Relaxed structures from a DFT study of Si on Ru's site at the prismatic ⟨a⟩ edge dislocation in Ru (P63/mmc)

They can include metastable forms and reference structures, such as a clean host or a free molecule. Learned potentials proposed many of the starting structures, and made any amorphous part.

The defect in the dipole's cell (Ru647Si), relaxed in PBEsol with the first 422 atoms held:
648
Lattice="36.5623 0 0 1.2785 27.9945 0 0 0 8.4954" pbc="T T T"
Ru 33.139 1.44 0.001
Ru 16.396 1.511 0.001
Ru 13.59 1.647 0.001
Ru 35.95 1.571 0.001
Ru 2.203 1.706 0.001
Ru 5.069 1.844 0.001
Ru 10.767 1.772 0.001
Ru 7.897 1.909 0.001
Ru 20.654 3.629 0.001
Ru 28.887 3.576 0.001
Ru 17.89 3.741 0.001
Ru 31.65 3.666 0.001
Ru 34.426 3.784 0.001
Ru 0.657 3.914 0.001
Ru 15.121 3.865 0.001
Ru 12.313 3.998 0.001
Ru 3.474 4.056 0.001
Ru 9.509 4.143 0.001
Ru 6.395 4.243 0.001
Ru 22.066 5.915 0.001
Ru 24.777 5.869 0.001
Ru 27.488 5.876 0.001
Ru 30.207 5.932 0.001
Ru 19.352 6 0.001
Ru 32.933 6.026 0.001
Ru 16.627 6.112 0.001
Ru 35.669 6.143 0.001
Ru 13.882 6.231 0.001
Ru 1.887 6.271 0.001
Ru 4.671 6.44 0
Ru 8.126 6.424 0.002
Ru 11.076 6.373 0.001
Ru 23.445 8.224 0.001
Ru 26.122 8.202 0.002
Ru 28.802 8.229 0.001
Ru 20.774 8.295 0.001
Ru 31.477 8.304 0.001
Ru 18.115 8.397 0.001
Ru 34.137 8.417 0.001
Ru 15.479 8.521 0.001
Ru 36.764 8.554 0.001
Ru 2.775 8.739 0.001
Ru 12.884 8.674 0.001
Ru 5.314 8.927 0
Ru 10.343 8.872 0.001
Ru 7.816 8.973 0
Ru 24.787 10.545 0.002
Ru 27.44 10.544 0.001
Ru 22.142 10.601 0.001
Ru 30.089 10.6 0.002
Ru 19.509 10.702 0.001
Ru 32.725 10.705 0.001
Ru 16.89 10.828 0.001
Ru 35.343 10.842 0.001
Ru 1.378 11.002 0.001
Ru 14.286 10.968 0.001
Ru 11.699 11.111 0
Ru 3.963 11.15 0
Ru 9.12 11.232 0
Ru 6.54 11.268 0
Ru 18.256 13.143 0.001
Ru 33.964 13.14 0.001
Ru 15.657 13.281 0.001
Ru 36.562 13.297 0.001
Ru 2.6 13.446 0.001
Ru 13.059 13.422 0.001
Ru 10.453 13.534 0
Ru 5.211 13.555 0
Ru 7.834 13.588 0
Ru 17.01 15.596 0.001
Ru 35.2 15.591 0.001
Ru 1.245 15.732 0.001
Ru 14.404 15.726 0.001
Ru 3.868 15.844 0.001
Ru 11.784 15.834 0.001
Ru 6.508 15.903 0
Ru 9.151 15.898 0
Ru 15.769 18.034 0.001
Ru 36.43 18.025 0.001
Ru 2.503 18.141 0.001
Ru 13.133 18.141 0.001
Ru 5.159 18.216 0.001
Ru 7.822 18.243 0
Ru 10.483 18.217 0.001
Ru 1.092 20.422 0.001
Ru 14.523 20.439 0.001
Ru 3.776 20.514 0.001
Ru 11.845 20.524 0.001
Ru 6.469 20.566 0.001
Ru 9.158 20.57 0.001
Ru 2.343 22.786 0.001
Ru 13.249 22.813 0.001
Ru 5.077 22.868 0.001
Ru 7.804 22.904 0.001
Ru 10.526 22.884 0.001
Ru 37.432 25.022 0.001
Ru 3.651 25.136 0.001
Ru 14.694 25.067 0.001
Ru 6.417 25.216 0.001
Ru 9.171 25.229 0.001
Ru 11.925 25.176 0.001
Ru 35.924 27.229 0.001
Ru 16.175 27.292 0.001
Ru 2.173 27.36 0.001
Ru 13.38 27.418 0.001
Ru 4.981 27.483 0.001
Ru 10.567 27.534 0.001
Ru 7.786 27.562 0.001
Ru 14.957 0.839 2.125
Ru 34.579 0.771 2.125
Ru 0.827 0.902 2.125
Ru 3.659 1.037 2.125
Ru 12.157 0.965 2.125
Ru 6.496 1.134 2.125
Ru 9.307 1.102 2.125
Ru 19.245 2.928 2.125
Ru 30.288 2.863 2.125
Ru 16.472 3.05 2.125
Ru 33.07 2.978 2.125
Ru 35.86 3.106 2.125
Ru 2.108 3.243 2.125
Ru 13.678 3.187 2.125
Ru 10.872 3.315 2.124
Ru 4.968 3.399 2.125
Ru 7.934 3.515 2.124
Ru 23.413 5.112 2.125
Ru 26.134 5.093 2.125
Ru 28.861 5.13 2.125
Ru 20.689 5.183 2.125
Ru 31.595 5.213 2.125
Ru 17.957 5.288 2.125
Ru 34.339 5.323 2.125
Ru 0.541 5.446 2.125
Ru 15.217 5.404 2.125
Ru 12.43 5.527 2.125
Ru 3.346 5.568 2.125
Ru 6.318 5.638 2.125
Ru 9.603 5.611 2.124
Ru 24.779 7.427 2.125
Ru 27.469 7.432 2.125
Ru 22.092 7.472 2.125
Ru 30.161 7.484 2.125
Ru 19.414 7.556 2.125
Ru 32.845 7.577 2.125
Ru 16.748 7.666 2.125
Ru 35.508 7.695 2.125
Ru 1.57 7.84 2.125
Ru 14.112 7.795 2.125
Ru 4.108 8.04 2.125
Ru 6.596 8.019 2.122
Ru 11.534 7.96 2.124
Ru 9.025 8.075 2.125
Ru 23.453 9.779 2.125
Ru 26.115 9.755 2.125
Ru 28.778 9.782 2.125
Ru 20.803 9.855 2.125
Ru 31.433 9.858 2.125
Ru 18.169 9.961 2.125
Ru 34.069 9.974 2.125
Ru 15.552 10.085 2.125
Ru 36.681 10.11 2.125
Ru 12.957 10.219 2.124
Ru 2.706 10.267 2.124
Ru 5.28 10.43 2.124
Ru 10.38 10.374 2.124
Ru 7.823 10.495 2.124
Ru 19.533 12.269 2.125
Ru 32.691 12.267 2.125
Ru 16.926 12.399 2.125
Ru 35.298 12.409 2.125
Ru 14.328 12.541 2.125
Ru 1.331 12.571 2.125
Ru 3.927 12.704 2.124
Ru 11.735 12.678 2.124
Ru 6.529 12.803 2.124
Ru 9.135 12.777 2.124
Ru 15.679 14.852 2.125
Ru 36.534 14.86 2.125
Ru 2.579 14.997 2.124
Ru 13.073 14.981 2.124
Ru 5.198 15.096 2.124
Ru 7.83 15.126 2.124
Ru 10.457 15.081 2.124
Ru 1.212 17.295 2.125
Ru 14.427 17.294 2.125
Ru 3.847 17.399 2.124
Ru 11.796 17.395 2.124
Ru 6.497 17.454 2.124
Ru 9.149 17.451 2.124
Ru 2.46 19.695 2.125
Ru 13.163 19.7 2.124
Ru 5.136 19.769 2.124
Ru 7.815 19.795 2.124
Ru 10.493 19.772 2.124
Ru 1.005 21.973 2.125
Ru 14.585 21.995 2.125
Ru 3.73 22.066 2.125
Ru 6.45 22.121 2.124
Ru 9.16 22.127 2.124
Ru 11.872 22.081 2.124
Ru 2.289 24.333 2.125
Ru 5.052 24.422 2.124
Ru 10.537 24.442 2.125
Ru 13.284 24.367 2.125
Ru 7.796 24.463 2.124
Ru 14.748 26.611 2.125
Ru 37.363 26.559 2.125
Ru 3.606 26.682 2.125
Ru 11.949 26.733 2.125
Ru 6.4 26.777 2.125
Ru 9.174 26.795 2.124
Ru 33.139 1.44 4.249
Ru 16.396 1.511 4.249
Ru 13.59 1.647 4.249
Ru 35.95 1.571 4.249
Ru 2.203 1.706 4.249
Ru 5.069 1.844 4.248
Ru 10.767 1.772 4.249
Ru 7.897 1.909 4.248
Ru 20.654 3.629 4.249
Ru 28.887 3.576 4.249
Ru 17.89 3.741 4.249
Ru 31.65 3.666 4.249
Ru 34.426 3.784 4.249
Ru 0.657 3.914 4.249
Ru 15.121 3.864 4.249
Ru 12.313 3.998 4.249
Ru 3.474 4.056 4.248
Ru 9.509 4.143 4.249
Ru 6.395 4.243 4.249
Ru 22.066 5.915 4.249
Ru 24.777 5.869 4.249
Ru 27.488 5.876 4.249
Ru 30.207 5.932 4.249
Ru 19.352 6 4.249
Ru 32.933 6.026 4.249
Ru 16.627 6.112 4.249
Ru 35.669 6.143 4.249
Ru 13.882 6.231 4.248
Ru 1.887 6.271 4.248
Ru 4.671 6.439 4.248
Ru 8.126 6.424 4.25
Ru 11.076 6.373 4.249
Ru 23.445 8.224 4.249
Ru 26.122 8.202 4.249
Ru 28.802 8.229 4.249
Ru 20.774 8.295 4.249
Ru 31.477 8.304 4.249
Ru 18.115 8.397 4.249
Ru 34.137 8.417 4.249
Ru 15.479 8.521 4.249
Ru 36.764 8.554 4.249
Ru 2.775 8.739 4.248
Ru 12.884 8.674 4.248
Ru 5.314 8.927 4.248
Ru 10.343 8.872 4.249
Ru 7.816 8.973 4.247
Ru 24.787 10.545 4.249
Ru 27.44 10.544 4.249
Ru 22.142 10.601 4.249
Ru 30.089 10.6 4.249
Ru 19.509 10.702 4.249
Ru 32.725 10.705 4.249
Ru 16.89 10.828 4.249
Ru 35.343 10.842 4.249
Ru 1.378 11.002 4.248
Ru 14.286 10.968 4.249
Ru 11.699 11.111 4.248
Ru 3.963 11.15 4.248
Ru 9.12 11.232 4.248
Ru 6.54 11.268 4.248
Ru 18.256 13.143 4.249
Ru 33.964 13.14 4.249
Ru 15.657 13.281 4.249
Ru 36.562 13.297 4.249
Ru 2.6 13.446 4.248
Ru 13.059 13.422 4.248
Ru 10.453 13.534 4.248
Ru 5.211 13.555 4.248
Ru 7.834 13.588 4.248
Ru 17.01 15.596 4.249
Ru 35.2 15.591 4.249
Ru 1.245 15.732 4.248
Ru 14.404 15.726 4.248
Ru 3.868 15.844 4.248
Ru 11.784 15.834 4.248
Ru 6.508 15.903 4.248
Ru 9.151 15.898 4.248
Ru 15.769 18.034 4.249
Ru 36.43 18.025 4.249
Ru 2.503 18.141 4.248
Ru 13.133 18.141 4.248
Ru 5.159 18.216 4.248
Ru 7.822 18.243 4.248
Ru 10.483 18.217 4.248
Ru 1.092 20.422 4.249
Ru 14.523 20.439 4.248
Ru 3.776 20.514 4.248
Ru 11.845 20.524 4.248
Ru 6.469 20.566 4.248
Ru 9.158 20.57 4.248
Ru 2.343 22.786 4.249
Ru 13.249 22.813 4.248
Ru 5.077 22.868 4.248
Ru 7.804 22.904 4.248
Ru 10.526 22.884 4.248
Ru 37.432 25.022 4.249
Ru 3.651 25.136 4.249
Ru 14.694 25.067 4.249
Ru 6.417 25.216 4.248
Ru 9.171 25.229 4.248
Ru 11.925 25.176 4.248
Ru 35.924 27.229 4.249
Ru 16.175 27.292 4.249
Ru 2.173 27.36 4.249
Ru 13.38 27.418 4.249
Ru 4.981 27.483 4.249
Ru 10.567 27.534 4.248
Ru 7.786 27.562 4.248
Ru 14.957 0.839 6.372
Ru 34.579 0.771 6.373
Ru 0.827 0.902 6.372
Ru 3.659 1.037 6.372
Ru 12.157 0.965 6.373
Ru 6.496 1.134 6.372
Ru 9.307 1.102 6.372
Ru 19.245 2.928 6.373
Ru 30.288 2.863 6.373
Ru 16.472 3.05 6.373
Ru 33.07 2.978 6.373
Ru 35.86 3.106 6.372
Ru 2.108 3.243 6.372
Ru 13.678 3.187 6.373
Ru 10.872 3.315 6.372
Ru 4.968 3.399 6.372
Ru 7.934 3.515 6.372
Ru 23.413 5.112 6.373
Ru 26.134 5.093 6.373
Ru 28.861 5.13 6.373
Ru 20.689 5.183 6.373
Ru 31.595 5.213 6.373
Ru 17.957 5.288 6.373
Ru 34.339 5.323 6.372
Ru 0.541 5.446 6.372
Ru 15.217 5.404 6.373
Ru 12.43 5.527 6.373
Ru 3.346 5.568 6.373
Ru 6.318 5.638 6.373
Ru 9.602 5.611 6.372
Ru 24.779 7.427 6.373
Ru 27.469 7.432 6.373
Ru 22.092 7.472 6.373
Ru 30.161 7.484 6.373
Ru 19.414 7.556 6.373
Ru 32.845 7.577 6.372
Ru 16.748 7.666 6.373
Ru 35.508 7.695 6.373
Ru 1.57 7.84 6.373
Ru 14.112 7.795 6.372
Ru 4.108 8.04 6.372
Ru 6.596 8.019 6.37
Ru 11.534 7.96 6.372
Ru 9.025 8.075 6.372
Ru 23.453 9.779 6.373
Ru 26.115 9.755 6.373
Ru 28.778 9.782 6.373
Ru 20.803 9.855 6.373
Ru 31.433 9.858 6.373
Ru 18.169 9.961 6.373
Ru 34.069 9.974 6.373
Ru 15.552 10.085 6.372
Ru 36.681 10.11 6.372
Ru 12.957 10.219 6.372
Ru 2.706 10.267 6.372
Ru 5.28 10.43 6.371
Ru 10.38 10.374 6.372
Ru 7.823 10.495 6.371
Ru 19.533 12.269 6.373
Ru 32.691 12.267 6.373
Ru 16.926 12.399 6.372
Ru 35.298 12.409 6.372
Ru 14.328 12.541 6.372
Ru 1.331 12.571 6.372
Ru 3.927 12.704 6.372
Ru 11.735 12.678 6.372
Ru 6.529 12.803 6.371
Ru 9.135 12.777 6.371
Ru 15.679 14.852 6.372
Ru 36.534 14.86 6.372
Ru 2.579 14.997 6.372
Ru 13.073 14.981 6.372
Ru 5.198 15.096 6.371
Ru 7.83 15.126 6.372
Ru 10.457 15.081 6.371
Ru 1.212 17.295 6.372
Ru 14.427 17.294 6.372
Ru 3.847 17.399 6.372
Ru 11.796 17.395 6.372
Ru 6.497 17.454 6.372
Ru 9.149 17.451 6.372
Ru 2.46 19.695 6.372
Ru 13.163 19.7 6.372
Ru 5.136 19.769 6.372
Ru 7.815 19.795 6.372
Ru 10.493 19.772 6.372
Ru 1.005 21.973 6.372
Ru 14.585 21.995 6.372
Ru 3.73 22.066 6.372
Ru 6.45 22.121 6.372
Ru 9.16 22.127 6.372
Ru 11.872 22.081 6.372
Ru 2.289 24.333 6.372
Ru 5.052 24.422 6.372
Ru 10.537 24.442 6.372
Ru 13.284 24.367 6.372
Ru 7.796 24.463 6.372
Ru 14.748 26.611 6.372
Ru 37.363 26.559 6.372
Ru 3.606 26.682 6.372
Ru 11.949 26.733 6.372
Ru 6.4 26.777 6.372
Ru 9.174 26.795 6.372
Ru 21.997 1.249 0.002
Ru 24.768 1.19 0.001
Ru 27.537 1.213 0.002
Ru 30.332 1.317 0
Ru 19.198 1.38 0
Ru 23.402 3.548 0.001
Ru 26.141 3.529 0.001
Ru 23.479 12.919 0.001
Ru 26.106 12.876 0.001
Ru 28.737 12.91 0.001
Ru 20.865 13.015 0.001
Ru 31.355 13.006 0.001
Ru 24.802 15.229 0
Ru 27.402 15.211 0
Ru 22.2 15.322 0.001
Ru 30.007 15.305 0.001
Ru 19.607 15.449 0.001
Ru 32.602 15.43 0.001
Ru 31.229 17.737 0.002
Ru 20.97 17.768 0.002
Ru 18.38 17.907 0.001
Ru 33.816 17.888 0.001
Ru 22.372 20.021 0.008
Ru 24.887 19.966 0.045
Ru 27.332 19.995 0.033
Ru 29.833 19.958 0.001
Ru 19.811 20.198 0.006
Ru 32.37 20.166 0.002
Ru 17.182 20.327 0
Ru 34.996 20.302 0.001
Ru 24.279 22.32 0.007
Ru 27.763 22.297 0.016
Ru 30.64 22.433 0.001
Ru 21.475 22.468 0.004
Ru 18.707 22.59 0.001
Ru 33.424 22.555 0.002
Ru 15.975 22.709 0.001
Ru 36.169 22.677 0.001
Ru 26.032 24.409 0.022
Ru 28.999 24.612 0
Ru 20.254 24.809 0.002
Ru 31.85 24.761 0.002
Ru 17.464 24.947 0.001
Ru 34.651 24.898 0.001
Ru 27.442 26.84 -0.001
Ru 24.645 26.863 0
Ru 21.788 27.017 -0.001
Ru 30.291 26.96 0.002
Ru 33.12 27.102 0.001
Ru 18.979 27.159 0.002
Ru 23.38 0.441 2.125
Ru 26.151 0.419 2.125
Ru 28.96 0.515 2.125
Ru 20.565 0.569 2.125
Ru 31.767 0.641 2.125
Ru 17.767 0.704 2.125
Ru 22.017 2.813 2.125
Ru 24.769 2.76 2.125
Ru 27.521 2.777 2.125
Ru 24.786 12.101 2.125
Ru 27.429 12.099 2.125
Ru 22.154 12.164 2.125
Ru 30.066 12.159 2.125
Ru 26.101 14.417 2.126
Ru 23.483 14.464 2.125
Ru 28.723 14.452 2.125
Ru 20.877 14.572 2.125
Ru 31.333 14.557 2.125
Ru 18.278 14.711 2.125
Ru 33.934 14.704 2.125
Ru 27.389 16.743 2.126
Ru 24.814 16.769 2.125
Ru 22.235 16.881 2.125
Ru 29.967 16.856 2.126
Ru 19.644 17.02 2.125
Ru 32.558 16.996 2.125
Ru 17.044 17.165 2.125
Ru 35.156 17.157 2.125
Ru 26.113 19.029 2.126
Ru 23.583 19.122 2.125
Ru 28.614 19.081 2.126
Ru 21.036 19.313 2.125
Ru 31.158 19.274 2.125
Ru 33.736 19.445 2.125
Ru 18.447 19.47 2.125
Ru 15.818 19.596 2.125
Ru 36.363 19.58 2.125
Ru 29.393 21.532 2.126
Ru 22.781 21.597 2.125
Ru 25.838 21.598 2.124
Ru 32.088 21.738 2.125
Ru 20.038 21.767 2.125
Ru 17.299 21.881 2.125
Ru 34.849 21.854 2.125
Ru 27.619 23.736 2.125
Ru 24.4 23.821 2.124
Ru 21.623 24 2.124
Ru 30.474 23.954 2.126
Ru 18.809 24.131 2.125
Ru 33.303 24.088 2.125
Ru 36.08 24.217 2.125
Ru 16.046 24.255 2.125
Ru 26.049 26.043 2.125
Ru 28.88 26.15 2.125
Ru 23.18 26.207 2.125
Ru 20.346 26.347 2.125
Ru 31.751 26.297 2.125
Ru 34.558 26.433 2.125
Ru 17.542 26.487 2.125
Ru 21.997 1.249 4.248
Ru 24.767 1.19 4.25
Ru 27.537 1.212 4.248
Ru 23.402 3.548 4.249
Ru 26.141 3.529 4.249
Ru 26.106 12.876 4.25
Ru 20.864 13.015 4.25
Ru 31.355 13.006 4.25
Ru 22.2 15.321 4.25
Ru 19.608 15.449 4.249
Ru 32.602 15.43 4.249
Ru 31.23 17.737 4.249
Ru 20.97 17.768 4.249
Ru 18.38 17.907 4.25
Ru 33.816 17.888 4.249
Ru 22.372 20.021 4.242
Ru 24.886 19.968 4.207
Ru 27.332 19.994 4.22
Ru 29.833 19.958 4.249
Ru 19.811 20.198 4.244
Ru 32.37 20.166 4.248
Ru 17.181 20.328 4.25
Ru 34.996 20.302 4.249
Ru 24.281 22.321 4.243
Ru 27.763 22.296 4.234
Ru 30.64 22.433 4.249
Ru 21.475 22.468 4.246
Ru 18.707 22.59 4.248
Ru 33.424 22.555 4.249
Ru 15.976 22.709 4.248
Ru 36.169 22.677 4.249
Ru 26.034 24.409 4.229
Ru 20.254 24.809 4.248
Ru 31.85 24.761 4.248
Ru 17.464 24.946 4.248
Ru 34.651 24.898 4.249
Ru 30.291 26.96 4.248
Ru 33.12 27.102 4.249
Ru 18.979 27.159 4.248
Ru 30.332 1.317 4.25
Ru 19.198 1.38 4.25
Ru 23.479 12.919 4.25
Ru 28.737 12.91 4.25
Ru 24.802 15.229 4.251
Ru 27.402 15.211 4.251
Ru 30.007 15.304 4.25
Ru 26.104 17.526 4.257
Ru 23.552 17.619 4.253
Ru 28.648 17.582 4.252
Ru 28.997 24.611 4.251
Ru 23.071 24.667 4.256
Ru 27.442 26.84 4.251
Ru 24.646 26.862 4.25
Ru 21.788 27.017 4.251
Ru 23.38 0.442 6.373
Ru 26.151 0.42 6.373
Ru 28.956 0.509 6.373
Ru 20.571 0.563 6.373
Ru 31.768 0.642 6.373
Ru 17.766 0.703 6.373
Ru 22.017 2.811 6.373
Ru 24.769 2.759 6.373
Ru 27.521 2.776 6.373
Ru 24.787 12.103 6.373
Ru 27.429 12.1 6.373
Ru 22.154 12.164 6.373
Ru 30.066 12.159 6.373
Ru 26.101 14.418 6.373
Ru 23.487 14.472 6.373
Ru 28.719 14.46 6.373
Ru 20.878 14.573 6.373
Ru 31.332 14.559 6.373
Ru 18.279 14.712 6.373
Ru 33.933 14.705 6.373
Ru 24.812 16.781 6.373
Ru 27.386 16.759 6.373
Ru 22.235 16.896 6.373
Ru 29.965 16.87 6.373
Ru 19.644 17.018 6.373
Ru 32.557 16.996 6.373
Ru 17.044 17.166 6.373
Ru 35.155 17.157 6.373
Ru 23.586 19.129 6.373
Ru 28.599 19.095 6.373
Ru 26.095 19.193 6.374
Ru 21.039 19.32 6.373
Ru 31.154 19.275 6.373
Ru 33.734 19.446 6.373
Ru 18.449 19.472 6.373
Ru 15.819 19.596 6.372
Ru 36.363 19.58 6.373
Ru 29.411 21.539 6.374
Ru 22.708 21.574 6.372
Si 25.971 21.687 6.374
Ru 32.089 21.737 6.373
Ru 20.041 21.768 6.372
Ru 17.296 21.882 6.373
Ru 34.849 21.854 6.373
Ru 27.573 23.716 6.373
Ru 24.487 23.771 6.372
Ru 21.615 23.991 6.373
Ru 30.484 23.951 6.373
Ru 18.811 24.131 6.372
Ru 33.301 24.089 6.373
Ru 36.079 24.216 6.373
Ru 16.047 24.256 6.373
Ru 26.045 26.028 6.373
Ru 28.884 26.147 6.373
Ru 23.19 26.194 6.372
Ru 20.343 26.347 6.373
Ru 31.751 26.297 6.373
Ru 34.558 26.433 6.373
Ru 17.543 26.486 6.372
Ru 26.105 17.527 8.49
Ru 23.552 17.62 8.494
Ru 28.649 17.582 8.494
Ru 23.072 24.668 8.49
